Relaxed surfaces of Ca2FeRuB2 (P-4m2)

Miller indices refer to the conventional cell with roughly a = 3.8 Å, c = 8.3 Å. A slab's termination, or an adsorbate's site, needn't be the most stable one. Unless it was free, the lattice is the bulk crystal's, which may come from another functional.

A (001) slab (4 B, 4 Ca, 2 Fe and 2 Ru atoms, net moment 5 μB), relaxed in r2SCAN+rVV10:
12
Lattice="3.7151 0 0 0 3.7151 0 0 0 28.0778" pbc="T T F"
Ca 1.858 0 7.603
B 0 1.858 9.022
Fe 0 0 9.954
Ru 1.858 1.858 9.966
B 1.858 0 10.895
Ca 0 1.858 12.413
Ca 1.858 0 15.665
B 0 1.858 17.183
Fe 0 0 18.123
Ru 1.858 1.858 18.112
B 1.858 0 19.056
Ca 0 1.858 20.475
